Relaxed point defects in ZrGeTe3 (R-3)

Each is one defect in a periodic cell, named by the atoms that it adds and removes. Nearby atoms may have rearranged, and its site needn't be the most stable one. Unless it was free, the lattice is the bulk crystal's, which may come from another functional.

One Ge vacancy (Ge9Te30Zr10), relaxed in r2SCAN+rVV10:
49
Lattice="0 -8.1361 -7.0197 10.5691 -6.1021 0 17.6152 -14.2382 14.0394" pbc="T T T"
Te 9.384 -12.172 -5.316
Te 2.374 -8.128 -5.298
Te 5.783 -10.344 -5.188
Te 15.113 -18.319 -1.909
Te 11.797 -16.153 -1.916
Te 8.312 -14.378 -1.927
Te 11.57 -12.234 -1.895
Te 8.311 -10.026 -1.947
Te 4.759 -8.288 -1.916
Ge 3.53 -6.084 -1.257
Ge 7.063 -12.2 -1.246
Zr 14.074 -16.288 -0.057
Zr 7.109 -8.108 -0.056
Zr 10.558 -14.26 -0.025
Zr 10.563 -10.108 -0.046
Ge 17.639 -18.281 1.179
Ge 14.095 -12.205 1.165
Te 9.369 -8.179 1.684
Te 16.331 -16.12 1.819
Te 12.84 -14.389 1.839
Te 6.044 -6.109 1.839
Te 9.582 -12.22 1.857
Te 12.822 -10.037 1.856
Te 22.141 -22.368 5.129
Te 15.361 -18.438 5.113
Te 18.602 -16.256 5.113
Te 15.342 -14.089 5.13
Te 11.854 -12.357 5.149
Te 18.816 -20.298 5.288
Ge 14.088 -16.272 5.809
Ge 10.545 -10.197 5.789
Zr 21.076 -20.369 7.024
Zr 17.621 -18.369 7.014
Zr 17.625 -14.214 6.994
Zr 14.112 -12.19 7.027
Ge 24.655 -22.391 8.231
Ge 21.121 -16.276 8.214
Te 23.424 -20.187 8.887
Te 19.874 -18.449 8.916
Te 16.615 -16.242 8.865
Te 19.872 -14.098 8.895
Te 16.387 -12.324 8.886
Te 13.072 -10.159 8.878
Te 22.402 -18.132 12.161
Te 25.809 -20.347 12.269
Te 18.803 -16.305 12.287
Zr 24.743 -18.351 14
Zr 21.058 -16.226 14.032
Ge 17.613 -14.241 14.017
